Relaxed structures from a DFT study of these cases:
- dimethylbis(methylcyclopentadienyl)hafnium adsorbed on a full inhibitor layer of butanethiol (bound by BuSH + OH* → C4H9S* + H2O; 3.3 per nm²) on amorphous HfO2 with 6.7 OH per nm²
- the reaction [C4H9S]* + Hf(MeCp)2Me2 → Me* + [C4H9S]Hf(MeCp)2Me (Hf(MeCp)2Me2 = dimethylbis(methylcyclopentadienyl)hafnium) at a full inhibitor layer of butanethiol (bound by BuSH + OH* → C4H9S* + H2O; 3.3 per nm²) on amorphous HfO2 with 6.7 OH per nm²
- the reaction O-H* + Hf(MeCp)2Me2 → O-Hf(MeCp)2Me* + CH4 (Hf(MeCp)2Me2 = dimethylbis(methylcyclopentadienyl)hafnium) at a full inhibitor layer of butanethiol (bound by BuSH + OH* → C4H9S* + H2O; 3.3 per nm²) on amorphous HfO2 with 6.7 OH per nm²
- the reaction O-H* + Hf(MeCp)2Me2 → O-Hf(MeCp)Me2* + MeCpH (Hf(MeCp)2Me2 = dimethylbis(methylcyclopentadienyl)hafnium) at a full inhibitor layer of butanethiol (bound by BuSH + OH* → C4H9S* + H2O; 3.3 per nm²) on amorphous HfO2 with 6.7 OH per nm²
- dimethylbis(methylcyclopentadienyl)hafnium adsorbed on a full inhibitor layer of butanethiol (bound by BuSH + OH* → C4H9S* + H2O; 3.3 per nm²), less one molecule per cell, on amorphous HfO2 with 6.7 OH per nm²
- the reaction O-H* + Hf(MeCp)2Me2 → O-Hf(MeCp)2Me* + CH4 (Hf(MeCp)2Me2 = dimethylbis(methylcyclopentadienyl)hafnium) at a full inhibitor layer of butanethiol (bound by BuSH + OH* → C4H9S* + H2O; 3.3 per nm²), less one molecule per cell, on amorphous HfO2 with 6.7 OH per nm²
- the reaction [C4H9S]* + Hf(MeCp)2Me2 → Me* + [C4H9S]Hf(MeCp)2Me (Hf(MeCp)2Me2 = dimethylbis(methylcyclopentadienyl)hafnium) at a full inhibitor layer of butanethiol (bound by BuSH + OH* → C4H9S* + H2O; 3.3 per nm²), less one molecule per cell, on amorphous HfO2 with 6.7 OH per nm²
- the reaction O-H* + Hf(MeCp)2Me2 → O-Hf(MeCp)Me2* + MeCpH (Hf(MeCp)2Me2 = dimethylbis(methylcyclopentadienyl)hafnium) at a full inhibitor layer of butanethiol (bound by BuSH + OH* → C4H9S* + H2O; 3.3 per nm²), less one molecule per cell, on amorphous HfO2 with 6.7 OH per nm²

They can include metastable forms and reference structures, such as a clean host or a free molecule. Learned potentials proposed many of the starting structures, and made any amorphous part.

A slab (C12H38Hf28O60S3), relaxed in r2SCAN+rVV10 with the first 49 atoms held:
141
Lattice="11.0452 0 0 -0.3012 10.8186 0 0 0 30" pbc="T T F"
H 3.936 6.808 6
O 4.147 7.473 6.655
H 0.503 1.544 7.021
H 2.618 3.776 7.005
O 1.034 0.885 7.479
O 1.971 3.436 7.627
H 6.892 8.544 7.691
O 1.544 9.102 7.87
O 9.528 8.735 8.066
Hf 3.057 7.979 8.209
H 4.377 10.627 8.22
O 2.018 6.307 8.3
O 4.565 9.685 8.312
O 6.901 8.257 8.61
Hf -0.088 9.996 8.559
O 10.165 4.413 8.75
Hf 2.333 1.742 8.914
O 4.261 1.958 8.916
Hf 1.026 4.792 8.981
H 6.879 6.044 8.958
O 9.872 0.572 9.287
O 6.962 5.309 9.578
O 7.571 2.533 9.751
Hf 8.725 8.243 9.782
O 1.72 0.124 9.932
Hf 5.617 9.168 10.042
O 1.548 3.061 10.13
Hf 8.717 4.309 10.109
O 3.958 7.954 10.117
Hf 5.618 2.347 10.356
O 9.403 6.454 10.389
O 10.53 9.066 10.431
O 5.564 0.263 10.567
Hf 8.797 1.012 10.78
O 7.66 9.826 10.836
O 0.983 5.385 10.872
O 5.046 4.194 10.951
O 6.887 7.56 10.973
O 9.74 2.813 11.216
Hf 6.206 5.764 11.69
O 1.466 8.172 11.661
Hf 0.733 10.249 11.7
Hf -0.152 6.857 11.828
Hf 0.517 3.438 11.92
O 7.726 4.499 11.956
O 4.279 2.079 12.061
O 6.846 1.814 12.203
Hf 3.387 7.977 12.179
O 5.192 9.052 12.168
O 9.966 0.19 12.263
O 1.005 1.501 12.362
O 4.178 6.151 12.358
O 10.28 5.03 12.611
O 2.8 10.187 12.589
Hf 5.131 0.317 12.682
Hf 7.376 8.715 12.736
Hf 4.023 3.962 12.804
O 9.396 8.117 12.796
O 2.038 4.127 13.184
O 6.821 6.869 13.4
O 6.661 10.448 13.537
Hf 7.38 3.183 13.598
O 5.775 4.39 13.615
O 0.424 9.897 13.709
O 0.397 6.846 13.905
Hf 10.778 1.072 13.995
O 8.84 1.797 14.286
O -0.028 3.142 14.27
O 3.044 8.069 14.263
O 3.788 2.762 14.531
O 4.421 0.145 14.645
Hf 10.281 5.127 14.592
Hf 10.132 8.609 14.737
Hf 2.224 10.084 14.739
O 8.278 4.742 14.824
O 7.894 8.705 14.916
O 6.457 1.918 15.035
O 1.574 1.159 15.064
Hf 1.933 3.315 15.146
Hf 7.881 0.254 15.151
H 4.89 7.522 15.191
Hf 7.497 6.66 15.273
O 3.305 5.209 15.395
Hf 1.898 6.823 15.405
O 9.578 10.533 15.353
O 9.517 6.834 15.602
O 0.829 5.033 15.849
O 5.472 7.076 15.832
O 0.916 8.595 15.814
Hf 4.625 1.701 15.994
O 5.361 3.572 16.825
H 6.322 3.553 16.752
O 2.867 2.686 16.943
Hf 4.514 5.497 16.913
H 8.093 3.866 17.188
O 3.029 7.106 17.159
S 3.103 10.416 17.227
S 6.771 0.503 17.413
H 3.173 8.035 17.42
H 1.161 0.403 17.484
H 10.447 3.172 17.514
H 3.019 3.297 17.693
H 9.881 5.564 17.802
S 7.048 5.97 17.76
H 5.753 9.053 17.751
C 8.056 4.474 18.1
H 0.984 8.745 18.091
C 1.579 10.79 18.184
H 7.409 9.316 18.319
C 6.395 9.725 18.321
C 10.396 3.602 18.525
O 3.581 4.825 18.544
C 9.481 4.826 18.503
H 10.037 10.222 18.637
H 0.368 3.937 18.754
C 1.02 9.536 18.841
H 2.14 0.741 18.913
H 7.538 3.903 18.873
H 9.922 7.755 18.88
H 2.915 5.359 18.981
H 9.043 2.03 19.189
C 10.653 9.723 19.396
C 9.965 2.523 19.508
H 9.471 5.303 19.489
H 10.729 1.751 19.596
H 1.694 9.198 19.637
C 5.885 9.89 19.742
H 4.853 10.255 19.711
C 10.021 8.388 19.765
H 7.029 0.994 20.186
H 9.025 8.507 20.198
H 5.85 8.887 20.189
H 10.668 10.389 20.266
H 9.795 2.943 20.504
H 10.636 7.848 20.491
H 7.775 10.471 20.595
C 6.731 10.807 20.616
C 6.529 0.04 22.051
H 5.498 0.399 22.088
H 6.249 9.869 22.513
H 7.136 0.708 22.665

A slab (C26H58Hf29O60S3), relaxed in r2SCAN+rVV10 with the first 49 atoms held:
176
Lattice="11.0452 0 0 -0.3012 10.8186 0 0 0 32.5" pbc="T T F"
H 3.936 6.808 6
O 4.147 7.473 6.655
H 0.503 1.544 7.021
H 2.618 3.776 7.005
O 1.034 0.885 7.479
O 1.971 3.436 7.627
H 6.892 8.544 7.691
O 1.544 9.102 7.869
O 9.528 8.735 8.066
Hf 3.057 7.979 8.209
H 4.377 10.627 8.22
O 2.018 6.307 8.3
O 4.565 9.685 8.312
O 6.901 8.257 8.61
Hf -0.088 9.996 8.559
O 10.165 4.413 8.75
Hf 2.333 1.742 8.914
O 4.261 1.958 8.916
Hf 1.026 4.792 8.981
H 6.879 6.044 8.958
O 9.872 0.572 9.287
O 6.962 5.309 9.578
O 7.571 2.533 9.751
Hf 8.725 8.243 9.782
O 1.72 0.124 9.932
Hf 5.617 9.168 10.042
O 1.548 3.061 10.13
Hf 8.717 4.309 10.109
O 3.958 7.954 10.117
Hf 5.618 2.347 10.356
O 9.403 6.454 10.389
O 10.53 9.066 10.431
O 5.564 0.263 10.567
Hf 8.797 1.012 10.78
O 7.66 9.826 10.836
O 0.983 5.385 10.872
O 5.046 4.194 10.951
O 6.887 7.56 10.973
O 9.74 2.813 11.216
Hf 6.206 5.764 11.69
O 1.466 8.172 11.661
Hf 0.733 10.249 11.7
Hf -0.152 6.857 11.828
Hf 0.517 3.438 11.92
O 7.726 4.499 11.956
O 4.279 2.079 12.061
O 6.846 1.814 12.203
Hf 3.387 7.977 12.179
O 5.192 9.052 12.168
O 9.963 0.191 12.257
O 1.003 1.498 12.349
O 4.189 6.155 12.37
O 10.276 5.034 12.592
O 2.805 10.197 12.58
Hf 5.121 0.312 12.681
Hf 4.028 3.96 12.796
O 9.379 8.12 12.804
Hf 7.369 8.71 12.753
O 2.049 4.14 13.175
O 6.832 6.851 13.433
Hf 7.379 3.182 13.593
O 5.783 4.401 13.59
O 6.662 10.45 13.552
O 0.414 9.896 13.701
O 0.386 6.853 13.902
Hf 10.772 1.069 13.982
O -0.03 3.142 14.227
O 2.996 8.091 14.241
O 8.833 1.789 14.293
O 4.418 0.208 14.637
O 3.823 2.83 14.561
Hf 10.287 5.128 14.571
Hf 10.135 8.603 14.748
Hf 2.221 10.099 14.728
O 8.29 4.724 14.808
O 1.563 1.167 15.03
O 7.858 8.664 14.957
O 6.471 1.968 15.071
Hf 1.932 3.327 15.125
Hf 7.869 0.258 15.167
H 5.079 6.278 15.237
Hf 7.513 6.596 15.276
O 9.551 10.521 15.339
Hf 1.904 6.832 15.394
O 3.263 5.27 15.495
O 9.53 6.815 15.597
O 0.809 5.012 15.827
O 0.896 8.636 15.828
Hf 4.656 1.752 16.022
O 5.622 6.389 16.045
O 2.841 2.639 16.901
H 8.202 3.393 16.886
H 9.954 1.544 17.067
S 3.243 10.377 17.127
O 5.272 3.554 17.168
H 6.227 3.66 17.254
H 10.515 4.12 17.254
O 2.736 7.004 17.28
S 6.794 0.61 17.449
Hf 4.154 5.343 17.359
H 0.502 2.034 17.599
H 2.853 7.849 17.729
H 2.751 3.131 17.752
H 9.094 8.073 17.776
H 10.59 8.989 17.818
C 10.489 2.05 17.878
C 8.524 3.679 17.892
C 10.025 3.497 18.004
H 1.026 10.568 17.977
S 7.945 5.413 18.136
H 5.519 9.338 18.063
H -0.036 5.984 18.282
C 9.776 8.609 18.443
C 2.009 10.66 18.436
H 7.987 3.043 18.599
C 6.214 10.012 18.56
O 2.923 4.468 18.696
H 7.165 9.497 18.691
H 2.426 0.878 18.761
H 5.808 7.307 18.756
H 9.249 9.456 18.877
H 10.371 3.88 18.968
C 4.999 6.622 19.017
H 10.738 0.276 19.099
H 2.263 5.001 19.145
C 10.311 1.272 19.172
C -0.164 6.426 19.258
H 9.256 1.156 19.429
H 1.648 8.768 19.432
H 4.221 7.201 19.534
C 10.306 7.696 19.494
C 2.206 9.695 19.606
H 5.022 0.212 19.705
H 3.259 9.407 19.653
H 5.401 5.918 19.757
C 5.644 10.469 19.893
H 10.823 1.778 19.997
H 7.143 1.402 20.183
H 6.549 3.741 20.299
H 7.682 8.598 20.439
C 0.163 5.841 20.502
Hf 8.735 5.996 20.537
H 5.362 9.571 20.455
C 6.874 0.502 20.743
H 9.088 2.905 20.68
H 0.601 4.865 20.66
C 10.31 7.907 20.895
H 7.507 10.776 20.924
C 1.821 10.285 20.96
H 0.739 10.438 21.012
H 2.576 0.46 21.052
C 7.228 4.074 21.07
H 6.424 7.535 21.068
C 7.49 7.76 21.111
C 8.566 3.648 21.259
H 9.938 8.787 21.396
C -0.187 6.768 21.521
H 5.313 1.448 21.909
H 1.893 8.396 22.02
C 6.239 0.888 22.07
C 6.941 5.035 22.059
H 7.72 8.117 22.12
H 3.38 9.335 22.119
C 2.29 9.408 22.114
H 6.011 5.57 22.169
C 9.088 4.344 22.375
H -0.041 6.632 22.582
H 6.903 1.515 22.668
H 5.689 10.817 22.654
H 10.083 4.231 22.78
C 8.088 5.213 22.873
H 1.977 9.809 23.08
C 8.182 6.086 24.081
H 7.41 6.854 24.072
H 9.153 6.581 24.156
H 8.05 5.492 24.989

A slab (C9H32Hf28O60S2), relaxed in r2SCAN+rVV10 with the first 49 atoms held:
131
Lattice="11.0452 0 0 -0.3012 10.8186 0 0 0 32.5" pbc="T T F"
H 3.936 6.808 6
O 4.147 7.473 6.655
H 0.503 1.544 7.021
H 2.618 3.776 7.005
O 1.034 0.885 7.479
O 1.971 3.436 7.627
H 6.892 8.544 7.691
O 1.544 9.102 7.869
O 9.528 8.735 8.066
Hf 3.057 7.979 8.209
H 4.377 10.627 8.22
O 2.018 6.307 8.3
O 4.565 9.685 8.312
O 6.901 8.257 8.61
Hf -0.088 9.996 8.559
O 10.165 4.413 8.75
Hf 2.333 1.742 8.914
O 4.261 1.958 8.916
Hf 1.026 4.792 8.981
H 6.879 6.044 8.958
O 9.872 0.572 9.287
O 6.962 5.309 9.578
O 7.571 2.533 9.751
Hf 8.725 8.243 9.782
O 1.72 0.124 9.932
Hf 5.617 9.168 10.042
O 1.548 3.061 10.13
Hf 8.717 4.309 10.109
O 3.958 7.954 10.117
Hf 5.618 2.347 10.356
O 9.403 6.454 10.389
O 10.53 9.066 10.431
O 5.564 0.263 10.567
Hf 8.797 1.012 10.78
O 7.66 9.826 10.836
O 0.983 5.385 10.872
O 5.046 4.194 10.951
O 6.887 7.56 10.973
O 9.74 2.813 11.216
Hf 6.206 5.764 11.69
O 1.466 8.172 11.661
Hf 0.733 10.249 11.7
Hf -0.152 6.857 11.828
Hf 0.517 3.438 11.92
O 7.726 4.499 11.956
O 4.279 2.079 12.061
O 6.846 1.814 12.203
Hf 3.387 7.977 12.179
O 5.192 9.052 12.168
O 9.969 0.185 12.258
O 1.007 1.498 12.358
O 4.19 6.153 12.367
O 10.284 5.042 12.613
O 2.807 10.198 12.58
Hf 5.115 0.31 12.686
Hf 7.385 8.741 12.728
Hf 4.043 3.959 12.807
O 9.39 8.11 12.819
O 2.058 4.126 13.163
O 6.815 6.876 13.387
O 6.669 10.461 13.518
Hf 7.397 3.167 13.594
O 5.798 4.4 13.597
O 0.433 9.902 13.717
O 0.384 6.852 13.936
Hf 10.787 1.072 13.996
O -0.024 3.154 14.222
O 2.996 8.097 14.244
O 8.853 1.787 14.29
O 3.828 2.791 14.561
Hf 10.288 5.143 14.604
O 4.428 0.155 14.653
O 8.282 4.732 14.821
Hf 10.156 8.588 14.773
Hf 2.232 10.08 14.757
O 7.842 8.688 14.926
O 6.479 1.919 15.034
Hf 7.89 0.227 15.15
O 1.564 1.197 15.077
Hf 1.932 3.35 15.098
Hf 7.468 6.613 15.188
H 5.118 6.004 15.259
O 9.576 10.511 15.345
O 3.283 5.232 15.4
Hf 1.955 6.808 15.421
O 9.473 6.821 15.65
O 0.92 8.61 15.839
O 0.811 5.007 15.852
Hf 4.692 1.721 16.003
O 5.683 6.193 16.043
O 2.999 2.926 16.918
H 6.396 3.603 17.006
O 5.449 3.457 17.076
O 2.957 6.958 17.237
S 3.087 10.52 17.245
S 6.782 0.436 17.397
Hf 4.125 5.089 17.354
H 1.151 0.542 17.474
H 2.647 2.883 17.82
H 3.015 7.758 17.77
H 5.715 8.998 17.77
H 0.96 8.889 18.11
C 1.864 0.114 18.182
H 7.377 9.251 18.345
C 6.368 9.673 18.325
H 6.416 6.515 18.545
H 9.986 10.284 18.568
C 0.986 9.692 18.849
H 2.121 0.876 18.923
O 2.982 4.504 18.872
C 5.486 6.052 18.899
H 9.992 7.84 19.1
C 10.614 9.895 19.378
H 4.95 6.835 19.453
H 5.768 5.298 19.646
H 2.894 4.982 19.697
H 1.647 9.369 19.663
C 5.848 9.884 19.739
H 4.81 10.229 19.684
C 10.031 8.586 19.899
H 6.938 1.025 20.129
H 5.829 8.899 20.221
H 10.606 10.656 20.167
H 9.021 8.712 20.291
C 6.967 0.032 20.585
H 7.718 10.545 20.579
H 10.648 8.174 20.701
C 6.456 0.106 22.017
H 5.412 0.426 22.041
H 6.213 9.95 22.508
H 7.034 0.815 22.612

A molecule (C17H26HfS), relaxed in r2SCAN+rVV10:
45
C17H26HfS
C 3.384 -4.828 -1.417
C 2.514 -3.795 -0.715
C 1.21 -3.531 -1.456
C 0.311 -2.508 -0.774
S 1.065 -0.837 -0.816
H 3.649 -4.494 -2.423
H 4.311 -5.009 -0.872
H 2.862 -5.783 -1.515
H 3.061 -2.854 -0.611
H 2.284 -4.132 0.302
H 1.426 -3.199 -2.477
H 0.648 -4.47 -1.545
H 0.134 -2.803 0.263
H -0.654 -2.455 -1.28
Hf -0.406 0.823 0.245
C 1.208 2.254 -1.079
C 0.017 3.013 -1.021
C -0.758 3.533 -2.183
C -0.223 3.304 0.347
C 0.846 2.776 1.115
C 1.727 2.117 0.235
H 1.649 1.848 -1.976
H -0.62 2.909 -3.065
H -0.418 4.541 -2.432
H -1.826 3.584 -1.969
H -1.06 3.873 0.726
H 0.961 2.858 2.184
H 2.623 1.582 0.507
C -0.508 0.412 2.709
C -1.712 1.104 2.398
C -2.149 2.419 2.954
C -2.474 0.253 1.566
C -1.761 -0.955 1.378
C -0.551 -0.861 2.096
H 0.287 0.783 3.337
H -1.308 3.093 3.122
H -2.645 2.275 3.918
H -2.86 2.917 2.293
H -3.436 0.492 1.14
H -2.08 -1.788 0.771
H 0.229 -1.605 2.142
C -2.023 0.806 -1.316
H -2.511 -0.175 -1.319
H -2.816 1.549 -1.171
H -1.61 0.965 -2.316
